Relaxed point defects in Li6ZnGeSi2Te2Se8 (C2)

Each is one defect in a periodic cell, named by the atoms that it adds and removes. Nearby atoms may have rearranged, and its site needn't be the most stable one. Unless it was free, the lattice is the bulk crystal's, which may come from another functional.

One Se vacancy (Ge3Li18Se23Si6Te6Zn3, charge +2), loosely relaxed in r2SCAN+rVV10:
59
Lattice="6.4381 -8.7371 -0.0053 6.4381 8.7371 -0.0053 -0.2525 0 12.6575" pbc="T T T"
Se 1.921 -1.408 0.536
Se 8.343 -4.342 0.554
Li 10.055 -2.705 1.389
Li 3.604 0.206 1.421
Li 4.07 -5.419 1.53
Te 5.78 -1.521 1.938
Te 5.867 -7.4 2.013
Te 5.863 4.333 2.051
Li 7.899 -5.595 2.608
Li 8.002 6.127 2.597
Li 7.851 0.045 2.743
Se 9.748 -1.306 3.403
Se 3.267 1.637 3.402
Se 3.276 -4.156 3.457
Si 5.126 -3.001 3.974
Si 11.568 -0.139 3.976
Si 5.078 2.763 4.004
Se 6.917 -4.308 4.478
Se 6.947 1.541 4.466
Se 6.916 7.275 4.495
Li 8.933 -2.931 5.131
Li 2.475 -0.028 5.12
Li 8.974 2.905 5.149
Se 4.501 -1.496 5.567
Se 10.935 1.368 5.573
Se 4.485 4.28 5.587
Zn 6.331 -5.894 6.311
Zn 6.358 -0.079 6.291
Zn 6.326 5.728 6.339
Se 8.187 -1.509 7.08
Se 1.708 1.365 7.072
Se 8.165 4.282 7.116
Li 3.734 -2.908 7.521
Li 3.653 2.91 7.548
Li 10.162 0.02 7.557
Se 5.741 -4.306 8.13
Se 5.694 1.5 8.104
Se 5.705 7.302 8.14
Si 7.495 2.743 8.647
Si 7.531 -3.011 8.675
Si 1.063 -0.132 8.675
Se 2.884 -1.295 9.236
Se 9.354 -4.163 9.264
Se 9.321 1.649 9.312
Li 4.706 0.199 9.932
Li 4.735 -5.585 9.983
Li 4.736 6.063 10.035
Te 6.729 -7.377 10.619
Te 6.749 -1.517 10.653
Te 6.884 4.313 10.654
Li 9.049 -0.059 11.053
Li 2.324 3.124 11.2
Li 2.634 -2.62 11.305
Se 4.274 -4.357 12.045
Se 4.189 1.451 12.036
Se 10.731 -1.483 12.123
Ge 5.603 3.133 12.471
Ge 6.183 -3.16 12.631
Ge 6.187 8.503 12.638

One Se vacancy (Ge3Li18Se23Si6Te6Zn3, charge -2), relaxed in r2SCAN+rVV10:
59
Lattice="6.4381 -8.7371 -0.0053 6.4381 8.7371 -0.0053 -0.2525 0 12.6575" pbc="T T T"
Ge 6.611 2.067 0.067
Se 8.291 -4.221 0.478
Se 1.8 -1.39 0.666
Li 10.226 -2.856 1.2
Li 3.648 0.186 1.401
Li 4.646 -4.493 1.782
Te 5.88 4.094 1.862
Te 5.749 -7.246 1.954
Te 5.575 -1.615 2.366
Li 7.898 -5.514 2.496
Li 7.693 0.107 2.529
Li 7.746 5.944 2.619
Se 9.729 -1.239 3.111
Se 3.211 1.671 3.437
Se 3.117 -4.101 3.714
Si 11.502 -0.088 3.853
Si 5.097 2.806 3.887
Si 4.93 -2.91 4.353
Se 6.735 -4.396 4.502
Se 6.889 1.488 4.46
Se 6.844 7.344 4.459
Li 8.893 -3.026 4.685
Li 2.528 -0.092 5.105
Li 8.862 2.842 5.246
Se 4.46 4.324 5.489
Se 10.862 1.299 5.557
Se 4.384 -1.521 6.093
Zn 6.306 -6.004 6.299
Zn 6.361 -0.077 6.329
Zn 6.265 5.795 6.325
Se 8.266 -1.616 6.639
Se 1.705 1.275 7.076
Se 8.106 4.346 7.125
Li 3.705 2.856 7.4
Li 10.063 -0.076 7.528
Li 3.691 -3.052 7.922
Se 5.844 -4.411 8.105
Se 5.741 1.536 8.108
Se 5.67 7.316 8.202
Si 7.666 -3.012 8.385
Si 7.496 2.848 8.747
Si 1.038 -0.129 8.763
Se 9.459 -4.195 9.062
Se 9.402 1.726 9.18
Se 2.781 -1.314 9.468
Li 4.751 0.145 9.979
Li 4.779 -5.514 10.099
Li 4.825 5.919 10.098
Te 6.953 -1.498 10.17
Te 6.799 -7.28 10.663
Te 6.796 4.093 10.833
Li 8.94 0.165 11.048
Li 2.601 3.24 11.27
Li 2.384 -2.799 11.45
Se 4.344 -4.17 12.04
Se 10.673 -1.336 11.997
Se 4.193 1.389 12.026
Ge 6.229 -2.656 12.552
Ge 6.142 8.579 12.646

One Se vacancy (Ge3Li18Se23Si6Te6Zn3, charge +1, atomic moments summing to 0.6 μB), loosely relaxed in r2SCAN+rVV10:
59
Lattice="6.4381 -8.7371 -0.0053 6.4381 8.7371 -0.0053 -0.2525 0 12.6575" pbc="T T T"
Se 8.312 -4.315 0.562
Se 1.877 -1.453 0.568
Li 10.11 -2.746 1.372
Li 3.57 0.213 1.364
Li 4.028 -5.406 1.501
Te 5.771 -1.484 1.94
Te 5.856 -7.37 2.002
Te 5.852 4.246 1.973
Li 7.916 -5.602 2.611
Li 7.863 6.035 2.608
Li 7.867 0.12 2.657
Se 3.282 -4.126 3.444
Se 9.741 -1.281 3.365
Se 3.287 1.634 3.401
Si 5.13 -2.97 3.968
Si 11.558 -0.117 3.966
Si 5.11 2.796 3.952
Se 6.914 -4.294 4.476
Se 6.952 1.529 4.461
Se 6.909 7.315 4.505
Li 8.949 -2.915 5.104
Li 2.488 -0.006 5.116
Li 8.953 2.923 5.132
Se 4.508 -1.484 5.582
Se 10.921 1.385 5.57
Se 4.483 4.283 5.572
Zn 6.322 -5.877 6.315
Zn 6.359 -0.04 6.306
Zn 6.307 5.75 6.337
Se 8.183 -1.506 7.063
Se 1.701 1.379 7.079
Se 8.149 4.288 7.091
Li 3.698 -2.912 7.511
Li 3.684 2.909 7.542
Li 10.148 0.027 7.565
Se 5.728 -4.292 8.135
Se 5.721 1.508 8.135
Se 5.698 7.312 8.169
Si 7.527 -2.996 8.669
Si 1.062 -0.123 8.687
Si 7.506 2.802 8.703
Se 9.341 -4.16 9.25
Se 2.877 -1.299 9.226
Se 9.342 1.665 9.304
Li 4.761 -5.594 10.008
Li 4.654 0.221 9.973
Li 4.742 6.024 10.067
Te 6.792 -7.354 10.648
Te 6.734 -1.504 10.635
Te 6.819 4.252 10.707
Li 9 0.012 11.083
Li 2.492 -2.682 11.261
Li 2.449 3.176 11.255
Se 4.254 -4.315 12.033
Se 4.144 1.451 12.032
Se 10.7 -1.434 12.103
Ge 6.162 -3.119 12.633
Ge 6.08 2.575 12.623
Ge 6.184 8.501 12.638

One Te vacancy (Ge3Li18Se24Si6Te5Zn3, charge +2), loosely relaxed in r2SCAN+rVV10:
59
Lattice="6.4381 -8.7371 -0.0053 6.4381 8.7371 -0.0053 -0.2525 0 12.6575" pbc="T T T"
Ge 6.461 -3.11 -0.001
Se 8.353 -4.335 0.561
Se 1.906 -1.297 0.638
Se 8.378 1.465 0.587
Li 3.794 0.294 1.349
Li 9.948 3.274 1.35
Li 10.187 -2.812 1.357
Te 5.822 -1.532 2.008
Te 5.827 4.254 1.976
Li 7.909 -5.57 2.588
Li 7.822 0.252 2.633
Li 7.794 5.997 2.599
Se 9.749 -1.228 3.332
Se 3.224 -4.153 3.425
Se 3.245 1.628 3.366
Si 5.069 2.79 3.946
Si 5.076 -3.017 3.963
Se 6.844 -4.386 4.447
Si 11.401 -0.362 4.434
Se 6.851 1.493 4.511
Se 6.898 7.332 4.547
Li 8.833 -2.959 5.063
Li 2.567 -0.026 5.082
Li 8.815 2.922 5.089
Se 4.43 4.314 5.539
Se 4.48 -1.557 5.615
Se 10.916 1.45 5.57
Zn 6.408 -5.855 6.378
Zn 6.3 -0.071 6.363
Zn 6.279 5.659 6.419
Se 8.149 -1.548 7.049
Se 1.772 1.361 6.994
Se 8.158 4.29 7.084
Li 3.714 2.93 7.534
Li 3.72 -2.953 7.568
Li 10.081 -0.013 7.58
Se 5.755 -4.341 8.193
Se 5.706 1.525 8.163
Se 5.705 7.342 8.153
Si 1.123 -0.126 8.593
Si 7.549 -3.018 8.708
Si 7.505 2.807 8.7
Se 9.347 1.664 9.231
Se 9.375 -4.18 9.254
Se 2.89 -1.298 9.262
Li 4.676 -5.582 10.047
Li 4.74 0.185 10.001
Li 4.722 6.047 10.074
Te 6.855 -7.287 10.507
Te 6.821 -1.51 10.651
Te 6.838 4.321 10.682
Li 8.897 0.289 11.215
Li 2.583 -2.711 11.321
Li 2.607 3.156 11.296
Se 4.323 1.481 12.028
Se 4.322 -4.347 12.108
Se 10.718 -1.253 12.141
Ge 6.369 8.308 12.143
Ge 6.221 2.656 12.634

One Te vacancy (Ge3Li18Se24Si6Te5Zn3, charge -2), relaxed in r2SCAN+rVV10:
59
Lattice="6.4381 -8.7371 -0.0053 6.4381 8.7371 -0.0053 -0.2525 0 12.6575" pbc="T T T"
Ge 6.406 2.74 0.022
Ge 6.367 -8.446 0.388
Se 8.286 1.493 0.608
Se 8.256 -4.462 0.661
Se 1.795 -1.269 0.683
Li 3.69 0.162 1.319
Li 10.15 3.068 1.256
Li 9.985 -2.592 1.39
Te 5.837 -1.565 1.959
Te 5.78 4.37 2.01
Li 7.378 -6.166 2.426
Li 7.904 0.161 2.637
Li 7.968 6.058 2.638
Se 3.342 -4.296 3.328
Se 3.231 1.619 3.315
Se 9.792 -1.148 3.445
Si 11.741 0.125 3.741
Si 5.16 -3.117 3.895
Si 5.029 2.812 3.92
Se 6.96 -4.438 4.357
Se 6.848 1.512 4.457
Se 6.917 7.246 4.52
Li 8.963 -2.911 4.983
Li 2.502 -0.12 5.005
Li 8.986 2.832 5.12
Se 4.524 -1.614 5.52
Se 4.438 4.253 5.6
Se 10.941 1.369 5.666
Zn 6.337 -5.937 6.281
Zn 6.32 -0.075 6.292
Zn 6.309 5.762 6.317
Se 8.177 -1.534 7.022
Se 1.792 1.329 6.956
Se 8.135 4.236 7.082
Li 3.697 -2.96 7.523
Li 10.185 -0.01 7.573
Li 3.672 2.891 7.6
Se 5.785 -4.302 8.096
Se 5.726 1.474 8.175
Se 5.757 7.306 8.187
Si 7.562 -3.005 8.673
Si 1.118 -0.074 8.659
Si 7.525 2.783 8.737
Se 2.928 -1.304 9.223
Se 9.424 -4.091 9.281
Se 9.325 1.608 9.339
Li 4.832 -5.665 9.969
Li 4.729 0.174 10.058
Li 4.743 6.244 10.225
Te 6.874 -7.345 10.551
Te 6.832 -1.541 10.667
Te 6.797 4.335 10.676
Li 2.453 3.14 11.248
Li 2.441 -2.514 11.404
Li 8.963 0.179 11.372
Se 4.242 -4.317 11.982
Se 4.264 1.537 12.056
Se 10.778 -1.218 12.265
Ge 6.182 -3.207 12.628

One Te vacancy (Ge3Li18Se24Si6Te5Zn3, charge +1, atomic moments summing to 0.6 μB), loosely relaxed in r2SCAN+rVV10:
59
Lattice="6.4381 -8.7371 -0.0053 6.4381 8.7371 -0.0053 -0.2525 0 12.6575" pbc="T T T"
Se 8.363 -4.364 0.555
Se 8.356 1.487 0.562
Se 1.952 -1.273 0.769
Li 10.172 -2.797 1.317
Li 3.803 0.292 1.314
Li 9.933 3.301 1.299
Te 5.849 -1.539 1.996
Te 5.824 4.289 1.985
Li 7.848 -5.645 2.542
Li 7.83 0.271 2.616
Li 7.826 5.989 2.604
Se 3.259 1.636 3.34
Se 3.25 -4.186 3.429
Se 9.725 -1.233 3.35
Si 5.092 -3.029 3.949
Si 5.066 2.809 3.939
Se 6.865 -4.399 4.434
Si 11.384 -0.381 4.451
Se 6.849 1.503 4.505
Se 6.873 7.301 4.56
Li 2.552 -0.043 5.025
Li 8.84 -2.965 5.07
Li 8.819 2.918 5.11
Se 4.479 -1.557 5.592
Se 10.918 1.446 5.578
Se 4.427 4.306 5.558
Zn 6.438 -5.871 6.377
Zn 6.291 -0.056 6.359
Zn 6.248 5.686 6.473
Se 8.141 -1.53 7.041
Se 1.794 1.337 6.95
Se 8.142 4.303 7.084
Li 3.69 2.916 7.543
Li 3.702 -2.93 7.575
Li 10.078 0.002 7.601
Se 5.751 -4.326 8.156
Se 5.706 1.533 8.176
Se 5.691 7.364 8.191
Si 1.112 -0.062 8.631
Si 7.54 -3.009 8.698
Si 7.499 2.832 8.717
Se 9.388 -4.14 9.23
Se 2.871 -1.297 9.27
Se 9.338 1.689 9.251
Li 4.767 -5.637 10.027
Li 4.722 0.177 10.008
Li 4.611 6.166 10.217
Te 6.87 -7.325 10.56
Te 6.82 -1.505 10.648
Te 6.824 4.356 10.684
Li 8.943 0.265 11.228
Li 2.558 3.147 11.238
Li 2.609 -2.622 11.458
Ge 6.505 7.872 11.824
Se 4.311 1.524 12.007
Se 4.341 -4.358 12.058
Se 10.689 -1.145 12.302
Ge 6.225 -3.139 12.641
Ge 6.206 2.694 12.628

One Te vacancy (Ge3Li18Se24Si6Te5Zn3, charge -1, atomic moments summing to 0.5 μB), loosely relaxed in r2SCAN+rVV10:
59
Lattice="6.4381 -8.7371 -0.0053 6.4381 8.7371 -0.0053 -0.2525 0 12.6575" pbc="T T T"
Ge 6.408 2.719 0.001
Ge 6.378 -8.55 0.425
Se 8.283 -4.431 0.61
Se 8.3 1.487 0.575
Se 1.831 -1.319 0.673
Li 10.043 3.177 1.23
Li 10.033 -2.666 1.307
Li 3.69 0.163 1.341
Te 5.842 -1.554 1.966
Te 5.784 4.348 1.988
Li 7.509 -6.039 2.39
Li 7.879 0.203 2.616
Li 7.946 6.03 2.619
Se 3.232 1.625 3.344
Se 3.32 -4.28 3.353
Se 9.761 -1.208 3.369
Si 5.146 -3.103 3.894
Si 11.623 -0.076 3.949
Si 5.04 2.821 3.915
Se 6.941 -4.443 4.354
Se 6.842 1.51 4.463
Se 6.943 7.279 4.525
Li 8.922 -2.949 4.996
Li 2.537 -0.064 5.079
Li 8.937 2.849 5.106
Se 4.518 -1.615 5.533
Se 10.953 1.391 5.621
Se 4.452 4.288 5.579
Zn 6.385 -5.911 6.298
Zn 6.309 -0.073 6.303
Zn 6.302 5.763 6.366
Se 8.17 -1.538 7.003
Se 1.776 1.349 7.041
Se 8.141 4.262 7.068
Li 3.703 -2.949 7.547
Li 10.154 -0.022 7.553
Li 3.693 2.915 7.584
Se 5.78 -4.312 8.106
Se 5.725 1.487 8.166
Se 5.736 7.332 8.19
Si 7.563 -3.007 8.665
Si 1.101 -0.076 8.731
Si 7.524 2.794 8.717
Se 2.917 -1.298 9.249
Se 9.42 -4.098 9.265
Se 9.343 1.627 9.279
Li 4.833 -5.668 9.985
Li 4.731 0.182 10.056
Li 4.747 6.203 10.201
Te 6.855 -7.348 10.644
Te 6.841 -1.53 10.65
Te 6.807 4.325 10.667
Li 2.475 3.136 11.234
Li 8.995 0.198 11.323
Li 2.463 -2.558 11.391
Se 4.262 -4.305 11.973
Se 4.259 1.524 12.062
Se 10.785 -1.242 12.225
Ge 6.19 -3.18 12.621

One Li vacancy (Ge3Li17Se24Si6Te6Zn3, charge -1), loosely relaxed in r2SCAN+rVV10:
59
Lattice="6.4381 -8.7371 -0.0053 6.4381 8.7371 -0.0053 -0.2525 0 12.6575" pbc="T T T"
Ge 6.436 -3.107 0.048
Ge 6.443 2.632 0.018
Ge 6.467 8.532 0.027
Se 8.359 -4.317 0.566
Se 1.936 -1.403 0.606
Se 8.21 1.374 0.75
Li 10.043 3.033 1.331
Li 10.058 -2.621 1.409
Li 3.794 0.172 1.386
Te 5.845 -7.317 2.003
Te 5.773 4.306 1.968
Te 6.006 -1.477 2.065
Li 7.911 -5.598 2.605
Li 7.861 5.999 2.599
Se 3.306 -4.177 3.344
Se 9.631 -1.094 3.358
Se 3.266 1.631 3.382
Si 5.127 -3.008 3.912
Si 11.515 -0.102 3.943
Si 5.118 2.771 3.932
Se 6.886 1.421 4.341
Se 6.918 -4.323 4.501
Se 6.89 7.326 4.478
Li 8.955 -2.861 5.006
Li 8.898 2.831 4.991
Li 2.495 -0.026 5.087
Se 4.473 4.293 5.546
Se 4.476 -1.551 5.573
Se 10.926 1.397 5.593
Zn 6.329 -0.033 6.236
Zn 6.317 -5.881 6.325
Zn 6.32 5.74 6.3
Se 8.158 4.237 7.022
Se 8.146 -1.533 7.053
Se 1.719 1.368 7.075
Li 3.684 -2.943 7.52
Li 3.702 2.921 7.526
Li 10.125 -0.001 7.552
Se 5.727 1.501 8.119
Se 5.722 -4.315 8.172
Se 5.726 7.314 8.152
Si 7.52 -3 8.699
Si 1.084 -0.118 8.701
Si 7.52 2.795 8.692
Se 9.347 -4.173 9.244
Se 2.902 -1.296 9.256
Se 9.333 1.63 9.302
Li 4.748 0.201 10.019
Li 4.732 -5.599 10.07
Li 4.751 6.028 10.058
Te 6.819 -7.344 10.657
Te 6.826 -1.507 10.673
Te 6.82 4.28 10.666
Li 2.507 -2.696 11.307
Li 2.518 3.147 11.285
Li 8.945 0.275 11.409
Se 4.253 1.502 12.041
Se 4.273 -4.302 12.106
Se 10.749 -1.397 12.081

One Zn vacancy (Ge3Li18Se24Si6Te6Zn2, charge -2), loosely relaxed in r2SCAN+rVV10:
59
Lattice="6.4381 -8.7371 -0.0053 6.4381 8.7371 -0.0053 -0.2525 0 12.6575" pbc="T T T"
Se 8.297 -4.351 0.6
Se 1.89 -1.394 0.6
Se 8.353 1.541 0.626
Li 10.099 -2.742 1.268
Li 3.628 0.274 1.301
Li 10.159 3.166 1.386
Te 5.74 -1.457 1.933
Te 5.792 -7.391 2.02
Te 5.792 4.314 1.98
Li 7.867 0.159 2.62
Li 7.861 6.034 2.598
Li 7.801 -5.534 2.715
Se 9.677 -1.4 3.3
Se 3.258 -4.124 3.375
Se 3.256 1.656 3.361
Si 5.126 -2.989 3.942
Si 11.439 -0.177 3.967
Si 5.08 2.802 3.954
Se 6.904 1.532 4.485
Se 6.845 7.261 4.465
Se 6.792 -4.278 4.553
Li 8.811 -2.925 5.109
Li 2.383 0.034 5.14
Li 9.048 2.853 5.069
Se 4.439 -1.453 5.535
Se 10.981 1.329 5.508
Se 4.443 4.268 5.592
Zn 6.311 -0.064 6.323
Zn 6.312 5.721 6.323
Se 8.183 -1.455 7.109
Se 1.651 1.325 7.137
Se 8.182 4.267 7.051
Li 3.816 -2.928 7.533
Li 10.24 0.034 7.497
Li 3.578 2.855 7.574
Se 5.832 -4.28 8.091
Se 5.719 1.534 8.16
Se 5.779 7.263 8.181
Si 7.498 -2.991 8.701
Si 1.189 -0.179 8.677
Si 7.545 2.803 8.688
Se 9.366 -4.125 9.269
Se 2.947 -1.405 9.345
Se 9.369 1.656 9.279
Li 4.822 -5.537 9.929
Li 4.753 0.159 10.021
Li 4.763 6.034 10.045
Te 6.833 -7.392 10.625
Te 6.878 -1.458 10.71
Te 6.833 4.314 10.664
Li 8.99 0.275 11.336
Li 2.461 3.168 11.257
Li 2.524 -2.743 11.378
Se 4.324 -4.354 12.044
Se 10.724 -1.392 12.041
Se 4.268 1.544 12.014
Ge 6.185 2.7 12.649
Ge 6.181 8.562 12.65
Ge 6.183 -3.094 12.651

One Zn vacancy (Ge3Li18Se24Si6Te6Zn2, charge -1, atomic moments summing to 0.6 μB), loosely relaxed in r2SCAN+rVV10:
59
Lattice="6.4381 -8.7371 -0.0053 6.4381 8.7371 -0.0053 -0.2525 0 12.6575" pbc="T T T"
Ge 6.437 -3.141 -0.006
Se 1.903 -1.401 0.587
Se 8.338 1.51 0.607
Se 8.29 -4.371 0.666
Li 10.089 -2.728 1.296
Li 3.62 0.274 1.329
Li 10.142 3.154 1.331
Te 5.783 -7.389 2.018
Te 5.766 -1.497 1.956
Te 5.789 4.306 1.977
Li 7.87 0.17 2.619
Li 7.862 6.016 2.579
Li 7.767 -5.574 2.794
Se 9.672 -1.378 3.342
Se 3.261 -4.156 3.369
Se 3.252 1.662 3.38
Si 5.055 -2.953 3.969
Si 11.47 -0.185 3.967
Si 5.082 2.81 3.956
Se 6.897 1.522 4.479
Se 6.866 7.252 4.459
Se 6.758 -4.222 4.687
Li 2.352 0.058 5.136
Li 9.036 2.842 5.077
Li 8.869 -2.905 5.159
Se 4.406 -1.418 5.546
Se 11.031 1.348 5.506
Se 4.45 4.267 5.603
Zn 6.31 -0.049 6.324
Zn 6.316 5.722 6.323
Se 8.178 4.264 7.041
Se 8.214 -1.416 7.101
Se 1.582 1.354 7.136
Li 3.755 -2.906 7.492
Li 10.275 0.054 7.518
Li 3.586 2.842 7.559
Se 5.865 -4.224 7.955
Se 5.724 1.526 8.166
Se 5.762 7.253 8.185
Si 7.564 -2.953 8.676
Si 1.157 -0.181 8.676
Si 7.543 2.81 8.688
Se 9.361 -4.153 9.27
Se 2.955 -1.371 9.299
Se 9.373 1.663 9.265
Li 4.858 -5.577 9.848
Li 4.75 0.176 10.026
Li 4.763 6.015 10.059
Te 6.843 -7.388 10.627
Te 6.852 -1.493 10.69
Te 6.835 4.308 10.667
Li 2.539 -2.731 11.342
Li 9 0.271 11.31
Li 2.478 3.162 11.308
Se 4.337 -4.377 11.976
Se 10.72 -1.402 12.049
Se 4.274 1.519 12.033
Ge 6.182 2.695 12.649
Ge 6.183 8.542 12.65

One Si vacancy (Ge3Li18Se24Si5Te6Zn3, charge -4), loosely relaxed in r2SCAN+rVV10:
59
Lattice="6.4381 -8.7371 -0.0053 6.4381 8.7371 -0.0053 -0.2525 0 12.6575" pbc="T T T"
Ge 6.407 8.587 0.079
Ge 6.357 -2.999 0.201
Se 8.298 -4.317 0.537
Se 8.318 1.517 0.609
Se 1.878 -1.35 0.662
Li 9.977 -2.651 1.301
Li 3.922 0.071 1.358
Li 9.909 3.376 1.566
Te 5.675 4.337 1.895
Te 5.781 -7.207 2.058
Te 5.699 -1.769 2.305
Li 7.643 0.09 2.551
Li 7.786 5.924 2.582
Li 8.03 -5.587 2.654
Se 3.382 1.595 3.293
Se 9.689 -1.228 3.353
Se 3.001 -4.122 3.543
Si 5.16 2.783 3.899
Si 11.516 -0.081 3.972
Se 6.916 7.373 4.44
Se 6.998 -4.53 4.492
Se 6.958 1.543 4.484
Li 8.796 -3.019 5.023
Li 8.994 2.871 4.99
Li 2.599 0.01 5.11
Se 4.514 -1.418 5.444
Se 4.527 4.317 5.498
Se 10.923 1.329 5.663
Zn 6.462 -5.908 6.228
Zn 6.423 5.717 6.211
Zn 6.154 -0.041 6.276
Se 8.167 -1.501 7.016
Se 8.232 4.262 7.041
Se 1.744 1.287 7.172
Li 3.85 -2.859 7.269
Li 3.698 2.928 7.458
Li 10.143 -0.056 7.606
Se 5.772 -4.324 8.135
Se 5.781 7.255 8.148
Se 5.758 1.591 8.161
Si 7.53 -2.972 8.645
Si 7.557 2.865 8.706
Si 1.155 -0.217 8.761
Se 9.362 -4.18 9.204
Se 2.937 -1.432 9.335
Se 9.371 1.678 9.302
Li 4.798 0.14 9.956
Li 4.744 6.019 10.046
Li 4.77 -5.518 10.053
Te 6.809 -7.358 10.644
Te 6.831 -1.54 10.634
Te 6.84 4.349 10.7
Li 8.872 0.23 11.298
Li 2.488 3.17 11.271
Li 2.549 -2.72 11.46
Se 10.702 -1.364 12.04
Se 4.263 1.48 11.978
Se 4.301 -4.35 12.129
Ge 6.157 2.672 12.64

One Si vacancy (Ge3Li18Se24Si5Te6Zn3, charge -3, atomic moments summing to 0.6 μB), loosely relaxed in r2SCAN+rVV10:
59
Lattice="6.4381 -8.7371 -0.0053 6.4381 8.7371 -0.0053 -0.2525 0 12.6575" pbc="T T T"
Ge 6.399 8.582 0.05
Ge 6.281 -3.022 0.252
Se 8.269 -4.286 0.574
Se 1.884 -1.339 0.61
Se 8.229 1.379 0.632
Li 10.022 -2.684 1.311
Li 9.987 3.141 1.32
Li 3.891 0.068 1.369
Te 5.773 4.346 1.918
Te 5.825 -7.236 2.047
Te 5.461 -1.918 2.517
Li 7.578 0 2.647
Li 7.837 6.04 2.571
Li 8.062 -5.578 2.672
Se 3.222 -4.091 3.194
Se 3.435 1.62 3.293
Se 9.692 -1.263 3.356
Si 5.198 2.811 3.917
Si 11.506 -0.084 3.953
Se 7.01 -4.552 4.513
Se 7.043 1.613 4.496
Se 6.915 7.389 4.471
Li 9.157 3.056 4.975
Li 8.798 -3.033 5.06
Li 2.569 0.083 5.107
Se 4.491 -1.371 5.435
Se 4.543 4.332 5.513
Se 10.927 1.337 5.641
Zn 6.477 -5.919 6.258
Zn 6.204 -0.022 6.261
Zn 6.383 5.768 6.274
Se 8.137 -1.502 7.04
Se 8.234 4.324 7.069
Se 1.749 1.294 7.189
Li 3.86 -2.796 7.337
Li 3.679 2.952 7.469
Li 10.125 -0.053 7.578
Se 5.748 -4.312 8.119
Se 5.74 1.595 8.137
Se 5.756 7.28 8.177
Si 7.498 -2.975 8.678
Si 7.552 2.848 8.68
Si 1.145 -0.201 8.778
Se 9.335 -4.174 9.225
Se 2.935 -1.405 9.347
Se 9.35 1.656 9.282
Li 4.772 -5.565 9.983
Li 4.785 0.171 9.976
Li 4.73 6.009 10.059
Te 6.799 -7.343 10.647
Te 6.782 -1.554 10.676
Te 6.84 4.325 10.682
Li 8.856 0.194 11.278
Li 2.457 3.197 11.307
Li 2.552 -2.753 11.433
Se 4.307 -4.401 12.042
Se 10.693 -1.372 12.047
Se 4.233 1.494 12.007
Ge 6.15 2.651 12.633

One Ge vacancy (Ge2Li18Se24Si6Te6Zn3, charge -4), loosely relaxed in r2SCAN+rVV10:
59
Lattice="6.4381 -8.7371 -0.0053 6.4381 8.7371 -0.0053 -0.2525 0 12.6575" pbc="T T T"
Ge 6.435 2.58 -0.005
Se 8.551 -4.332 0.555
Se 1.897 -1.301 0.571
Se 8.311 1.394 0.621
Li 10.16 -2.793 1.291
Li 9.951 3.254 1.269
Li 3.858 0.13 1.443
Te 5.801 -1.734 1.942
Te 5.812 -7.178 1.99
Te 5.915 4.275 1.992
Li 8.041 -5.498 2.491
Li 7.648 0.055 2.602
Li 7.974 6.047 2.558
Se 9.75 -1.224 3.285
Se 3.323 1.639 3.446
Se 3.244 -4.181 3.515
Si 5.109 -2.948 3.913
Si 11.548 -0.036 3.867
Si 5.149 2.813 3.946
Se 6.903 7.356 4.445
Se 6.882 -4.36 4.471
Se 6.939 1.515 4.528
Li 8.901 -2.926 4.937
Li 2.549 -0.053 5.126
Li 8.959 2.899 5.166
Se 10.932 1.357 5.597
Se 4.496 4.334 5.551
Se 4.453 -1.585 5.707
Zn 6.316 -5.836 6.325
Zn 6.307 -0.105 6.323
Zn 6.311 5.838 6.325
Se 8.165 -1.578 6.941
Se 1.695 1.349 7.053
Se 8.126 4.33 7.093
Li 10.077 -0.053 7.52
Li 3.66 2.901 7.473
Li 3.719 -2.927 7.713
Se 5.679 1.522 8.118
Se 5.742 -4.354 8.172
Se 5.719 7.352 8.207
Si 7.515 -2.946 8.734
Si 7.472 2.813 8.7
Si 1.076 -0.041 8.782
Se 9.378 -4.18 9.125
Se 9.295 1.638 9.202
Se 2.872 -1.23 9.369
Li 4.979 0.053 10.035
Li 4.577 -5.5 10.137
Li 4.649 6.038 10.093
Te 6.804 -7.177 10.649
Te 6.824 -1.732 10.698
Te 6.714 4.276 10.661
Li 8.763 0.129 11.208
Li 2.488 -2.809 11.368
Li 2.672 3.241 11.363
Se 4.316 1.382 12.023
Se 4.121 -4.337 12.086
Se 10.723 -1.302 12.072
Ge 6.183 8.66 12.649

One Ge vacancy (Ge2Li18Se24Si6Te6Zn3, charge -3, atomic moments summing to 0.6 μB), relaxed in r2SCAN+rVV10:
59
Lattice="6.4381 -8.7371 -0.0053 6.4381 8.7371 -0.0053 -0.2525 0 12.6575" pbc="T T T"
Ge 6.439 2.678 -0.006
Ge 6.442 8.538 -0.005
Se 7.944 -4.566 0.419
Se 1.925 -1.37 0.632
Se 8.32 1.495 0.656
Li 9.447 -2.68 1.029
Li 3.803 0.217 1.411
Li 10.088 3.221 1.353
Te 5.784 -1.619 1.937
Te 5.646 4.354 1.917
Te 5.792 -7.313 2.007
Li 7.888 -5.564 2.56
Li 7.665 0.134 2.632
Li 7.809 5.972 2.572
Se 9.665 -1.294 3.288
Se 3.252 1.658 3.431
Se 3.228 -4.136 3.475
Si 5.078 -2.886 3.905
Si 11.499 -0.148 3.873
Si 5.083 2.836 3.924
Se 6.822 -4.33 4.474
Se 6.899 1.584 4.512
Se 6.872 7.3 4.471
Li 8.858 -2.939 4.99
Li 2.499 -0.054 5.105
Li 8.966 2.913 5.129
Se 10.912 1.322 5.559
Se 4.451 4.326 5.557
Se 4.445 -1.538 5.705
Zn 6.313 -5.876 6.324
Zn 6.313 -0.061 6.324
Zn 6.312 5.759 6.324
Se 8.184 -1.534 6.945
Se 1.714 1.321 7.087
Se 8.172 4.323 7.088
Li 10.128 -0.049 7.541
Li 3.66 2.914 7.516
Li 3.766 -2.946 7.654
Se 5.728 1.584 8.135
Se 5.805 -4.326 8.175
Se 5.751 7.303 8.176
Si 7.551 -2.884 8.744
Si 7.544 2.836 8.723
Si 1.125 -0.146 8.772
Se 9.401 -4.134 9.172
Se 9.379 1.665 9.215
Se 2.962 -1.291 9.348
Li 4.961 0.134 10.015
Li 4.747 -5.564 10.089
Li 4.815 5.977 10.074
Te 6.846 -7.31 10.646
Te 6.848 -1.614 10.712
Te 6.974 4.356 10.73
Li 8.826 0.226 11.231
Li 2.541 3.229 11.294
Li 3.141 -2.682 11.591
Se 10.701 -1.361 12.012
Se 4.303 1.498 11.99
Se 4.65 -4.548 12.219
